Relaxed structures: R-3c InF3(01-12) on R-3m RbErS2(10-14)

4 cells of InF3(01-12) on 3 of RbErS2(10-14), with [2-1-10] along [3-2-1-1]; the film is strained by −4.0% and −4.8% in the plane and +1.6% along its normal. The learned potential PET-MAD placed the film on the substrate, for up to three pairs of terminations. DFT then relaxed up to 6 Å on each side of the interface, with the rest of the substrate held and the rest of the film rigid, and the same atoms of each slab alone.

The interface (21 Er, 120 F, 40 In, 21 Rb and 42 S atoms), relaxed in r2SCAN+rVV10:
244
Lattice="3.9993 8.9001 0 -7.9986 8.9001 0 0 0 53.76" pbc="T T F"
Rb -3.993 6.866 7.261
Rb 0.006 6.866 7.261
S -5.997 9.522 7.309
S -1.998 9.522 7.309
S 2.002 9.522 7.309
Rb -3.993 15.766 7.261
S -1.999 4.267 7.74
S -5.998 13.167 7.74
S -1.999 13.167 7.74
Er 0 2.354 7.753
Er -3.999 11.254 7.753
Er 0 11.254 7.753
S 0.001 2.446 10.398
S -3.999 11.346 10.398
S 0.001 11.346 10.398
Er -2 4.362 10.504
Rb -5.997 8.732 10.492
Rb -1.997 8.732 10.492
Rb 2.002 8.732 10.492
Er -6 13.262 10.504
Er -2 13.262 10.504
S -3.999 6.201 10.714
S 0 6.201 10.714
S -3.999 15.101 10.714
S -2 4.314 13.29
S -5.999 13.214 13.29
S -2 13.214 13.29
Rb 0 1.712 13.52
Er -3.999 6.162 13.52
Er 0 6.162 13.52
Rb -3.999 10.612 13.52
Rb 0 10.612 13.52
Er -3.999 15.062 13.52
S -5.999 8.009 13.748
S -2 8.009 13.748
S 2 8.009 13.748
S -3.999 6.111 16.251
S 0 6.111 16.251
S -3.999 15.011 16.251
Rb -2 3.509 16.48
Er -5.999 7.959 16.48
Er -2 7.959 16.48
Er 2 7.959 16.48
Rb -5.999 12.409 16.48
Rb -2 12.409 16.48
S 0 0.906 16.709
S -3.999 9.807 16.709
S 0 9.807 16.709
S -5.999 7.908 19.212
S -2 7.908 19.212
S 2 7.908 19.212
Er 0 0.856 19.441
Rb -3.999 5.306 19.441
Rb 0 5.306 19.441
Er -3.999 9.756 19.441
Er 0 9.756 19.441
Rb -3.999 14.206 19.441
S -2 2.704 19.67
S -5.999 11.604 19.67
S -2 11.604 19.67
S -0.009 0.822 22.181
S -4.002 9.697 22.184
S 0.02 9.708 22.177
Er -1.988 2.651 22.405
Rb 2.041 7.094 22.421
Er -1.999 11.545 22.38
Er -5.998 11.556 22.388
Rb -6.057 7.154 22.474
Rb -1.982 7.175 22.494
S -0.023 4.535 22.623
S -3.991 4.57 22.698
S -3.97 13.36 22.739
S -1.906 11.417 25.021
S -1.986 2.658 25.11
S -6.086 11.388 25.064
Er 0.109 4.407 25.345
Er -0.005 13.169 25.342
S 2.071 6.114 25.471
Er -4.076 13.053 25.521
Rb 0.015 8.83 25.623
Rb -3.978 9.054 25.56
Rb 3.8 8.943 25.665
S -1.85 15.203 25.677
S -2.111 6.17 26.35
F -3.819 11.447 27.266
F 0.381 4.076 27.461
F 1.801 9.153 27.52
F -0.923 12.89 27.532
F -3.841 13.931 27.627
F -3.547 16.597 28.022
In -1.874 15.125 28.064
F -3.299 8.663 28.258
F -2.303 3.61 28.404
F -0.652 8.239 28.576
F -5.738 10.318 28.632
In -2.237 6.854 28.73
F -0.36 1.645 28.84
F 1.711 6.476 28.813
In -3.728 10.502 29.098
F -4.026 5.607 29.217
In -0.403 3.65 29.28
In 1.27 8.474 29.311
In -0.099 12.17 29.278
F -1.712 10.891 29.368
In -4.872 14.05 29.412
F -5.431 7.814 29.481
In -7.094 9.042 29.514
F -0.974 5.576 29.777
F -2.831 14.622 29.873
F 1.495 3.959 29.982
F 0.835 10.431 29.956
F -3.969 12.309 30.048
F 3.119 8.337 30.282
F -2.418 7.602 30.827
F 0.594 7.722 31.144
F -4.09 9.846 31.101
F -1.247 3.179 31.151
F -0.409 12.674 31.231
F -6.962 10.137 31.261
F -5.022 14.741 31.349
F -4.774 7.302 32.313
F -3.488 16.565 32.322
F 0.233 5.221 32.379
F -2.682 5.392 32.428
F -0.716 9.848 32.368
F -5.667 12.087 32.43
F 2.237 9.685 32.455
F -2.759 11.946 32.459
In -2.782 7.384 32.895
In -1.301 4.028 33.045
In 0.687 8.475 33.047
In -4.306 10.689 33.003
In 0.186 0.677 33.06
In 2.156 5.115 33.064
In -0.806 11.773 33.06
In -2.303 15.123 33.094
F 0.012 2.604 33.711
F 2.011 7.054 33.711
F -0.869 7.309 33.692
F -2.988 9.279 33.711
F -5.868 9.534 33.692
F 1.131 11.759 33.692
F -0.988 13.729 33.711
F -3.868 13.984 33.692
F 1.63 4.555 34.955
F -1.288 4.838 34.954
F -3.37 6.78 34.955
F -6.287 7.063 34.954
F 3.629 9.005 34.955
F 0.712 9.288 34.954
F -1.37 11.23 34.955
F -4.288 11.513 34.954
F -1.678 2.323 36.205
F -3.788 4.295 36.216
F 0.322 6.773 36.205
F -1.788 8.745 36.216
F -4.677 8.998 36.205
F -6.787 10.97 36.216
F -2.678 13.448 36.205
F -4.787 15.42 36.216
In -0.352 0.92 36.879
In -1.85 4.256 36.876
In 1.648 5.37 36.879
In -3.351 7.595 36.879
In 0.149 8.706 36.876
In -4.85 10.931 36.876
In -1.351 12.045 36.879
In -2.85 15.381 36.876
F 0.087 4.214 37.537
F -4.912 6.439 37.537
F 2.087 8.664 37.537
F -2.912 10.889 37.537
F -2.032 6.184 37.555
F -7.031 8.409 37.555
F -0.032 10.634 37.555
F -5.032 12.859 37.555
F -0.332 1.742 38.798
F -2.414 3.685 38.799
F 1.667 6.193 38.798
F -0.414 8.135 38.799
F -3.332 8.418 38.798
F -5.413 10.36 38.799
F -1.332 12.868 38.798
F -3.413 14.81 38.799
F 1.278 3.678 40.05
F -3.721 5.903 40.05
F 3.278 8.128 40.05
F -1.722 10.353 40.05
F -0.832 5.649 40.06
F -5.831 7.874 40.06
F 1.167 10.099 40.06
F -3.832 12.324 40.06
In -0.894 1.161 40.721
In -2.395 4.499 40.723
In 1.105 5.611 40.721
In -3.894 7.836 40.721
In -0.396 8.949 40.723
In -5.395 11.174 40.723
In -1.894 12.286 40.721
In -3.395 15.624 40.723
F -1.065 3.085 41.388
F 0.934 7.535 41.388
F -1.949 7.755 41.371
F -4.065 9.76 41.388
F -6.948 9.98 41.371
F 0.051 12.205 41.371
F -2.065 14.21 41.388
F -4.948 14.43 41.371
F 0.49 4.936 42.568
F -4.509 7.161 42.568
F 2.49 9.386 42.568
F -2.509 11.611 42.568
F -2.386 5.226 42.715
F -0.386 9.675 42.715
F -5.386 11.9 42.715
F -3.386 16.351 42.715
F 0.079 2.593 43.931
F 2.079 7.043 43.931
F -0.713 7.225 43.926
F -2.92 9.268 43.931
F -5.712 9.45 43.926
F 1.286 11.675 43.926
F -0.92 13.718 43.931
F -3.713 13.9 43.926
In 0.575 5.762 44.436
In -4.424 7.987 44.436
In 2.575 10.212 44.436
In -2.424 12.437 44.436
In -2.948 4.705 44.697
In -0.948 9.155 44.697
In -5.947 11.38 44.697
In -3.948 15.83 44.697
F 1.906 4.485 45.214
F -3.093 6.71 45.214
F 3.906 8.935 45.214
F -1.093 11.16 45.214
F -0.945 4.772 45.342
F -5.944 6.997 45.342
F 1.055 9.223 45.342
F -3.945 11.448 45.342
F -3.63 4.098 46.423
F -1.63 8.548 46.423
F -6.629 10.773 46.423
F -4.629 15.223 46.423

The strained slab of R-3c InF3(01-12) alone (120 F and 40 In atoms), relaxed in r2SCAN+rVV10:
160
Lattice="3.9993 8.9001 0 -7.9986 8.9001 0 0 0 32" pbc="T T F"
F 0.902 4.195 6.706
F -4.334 12.293 6.707
F -4.181 6.394 6.769
F 0.636 9.949 6.787
F -2.548 3.77 7.344
F 1.538 6.533 7.306
F -0.992 8.011 7.271
F -3.597 8.907 7.312
F -1.401 12.812 7.317
F -3.641 14.82 7.381
F -0.6 1.84 7.496
F -5.857 10.406 7.482
In -5.378 13.734 7.957
In -0.59 3.845 8.09
In -2.703 7.189 8.078
In 0.891 8.295 8.106
In -3.865 10.788 8.095
In -0.022 11.457 8.112
In -1.717 14.683 8.114
In -7.34 9.349 8.332
F -1.188 5.779 8.435
F -6.011 7.83 8.432
F 2.982 8.262 8.443
F -1.838 10.495 8.433
F 1.179 3.84 9.144
F -3.964 6.01 9.213
F -4.082 12.53 9.15
F 0.925 10.036 9.256
F -1.406 3.301 9.949
F -5.305 14.705 9.913
F 0.548 7.577 10.018
F -2.286 7.984 9.965
F -4.37 9.929 9.956
F -0.313 12.376 9.958
F -2.421 14.35 10.026
F -7.23 10.262 10.118
F -3.607 16.602 11.154
F 0.216 5.244 11.297
F -2.667 5.42 11.325
F -4.782 7.493 11.328
F 2.269 9.619 11.314
F -0.727 9.858 11.323
F -2.745 11.867 11.288
F -5.7 12.082 11.388
In 2.194 5.162 11.849
In -1.3 4.03 11.924
In -2.812 7.373 11.908
In 0.675 8.48 11.912
In -4.305 10.706 11.918
In -0.805 11.819 11.921
In -2.315 15.166 11.928
In 0.191 0.68 11.987
F 0.006 2.62 12.593
F 2.006 7.07 12.593
F -0.874 7.325 12.575
F -2.993 9.296 12.593
F -5.873 9.55 12.575
F 1.126 11.775 12.575
F -0.994 13.746 12.593
F -3.873 14.001 12.575
F 1.624 4.571 13.837
F -1.293 4.854 13.837
F -3.375 6.796 13.837
F -6.293 7.079 13.837
F 3.624 9.021 13.837
F 0.706 9.304 13.837
F -1.375 11.246 13.837
F -4.293 11.53 13.837
F -1.683 2.34 15.088
F -3.793 4.311 15.098
F 0.317 6.79 15.088
F -1.793 8.761 15.098
F -4.682 9.015 15.088
F -6.792 10.986 15.098
F -2.683 13.465 15.088
F -4.793 15.436 15.098
In -0.357 0.936 15.761
In -1.856 4.272 15.759
In 1.643 5.386 15.761
In -3.356 7.611 15.761
In 0.144 8.723 15.759
In -4.855 10.947 15.759
In -1.357 12.061 15.761
In -2.855 15.398 15.759
F 0.082 4.23 16.419
F -2.037 6.2 16.438
F -4.917 6.455 16.419
F -7.036 8.425 16.438
F 2.082 8.68 16.419
F -0.038 10.65 16.438
F -2.917 10.905 16.419
F -5.037 12.875 16.438
F -0.338 1.759 17.681
F -2.419 3.701 17.681
F 1.662 6.209 17.681
F -0.419 8.151 17.681
F -3.337 8.434 17.681
F -5.418 10.376 17.681
F -1.337 12.884 17.681
F -3.419 14.826 17.681
F 1.273 3.694 18.932
F -0.837 5.666 18.942
F -3.726 5.919 18.932
F -5.836 7.891 18.942
F 3.272 8.144 18.932
F 1.162 10.116 18.942
F -1.727 10.369 18.932
F -3.837 12.341 18.942
In -0.9 1.177 19.603
In -2.4 4.516 19.606
In 1.1 5.627 19.603
In -3.899 7.852 19.603
In -0.401 8.966 19.606
In -5.4 11.191 19.606
In -1.899 12.302 19.603
In -3.4 15.641 19.606
F -1.071 3.101 20.271
F 0.929 7.551 20.271
F -1.954 7.771 20.253
F -4.07 9.776 20.271
F -6.953 9.996 20.253
F 0.046 12.221 20.253
F -2.071 14.226 20.271
F -4.954 14.446 20.253
F 0.485 4.952 21.45
F -4.514 7.177 21.45
F 2.485 9.402 21.45
F -2.514 11.627 21.45
F -2.391 5.242 21.597
F -0.392 9.692 21.597
F -5.391 11.917 21.597
F -3.391 16.367 21.597
F 0.074 2.609 22.813
F 2.074 7.059 22.813
F -0.719 7.242 22.808
F -2.925 9.284 22.813
F -5.718 9.467 22.808
F 1.281 11.692 22.808
F -0.926 13.734 22.813
F -3.718 13.917 22.808
In 0.57 5.778 23.319
In -4.429 8.003 23.319
In 2.57 10.228 23.319
In -2.43 12.453 23.319
In -2.953 4.721 23.579
In -0.953 9.171 23.579
In -5.952 11.396 23.579
In -3.953 15.846 23.579
F 1.901 4.501 24.097
F -3.098 6.726 24.097
F 3.901 8.951 24.097
F -1.098 11.176 24.097
F -0.95 4.789 24.225
F -5.949 7.014 24.225
F 1.049 9.239 24.225
F -3.95 11.464 24.225
F -3.635 4.114 25.306
F -1.635 8.564 25.306
F -6.634 10.789 25.306
F -4.635 15.239 25.306
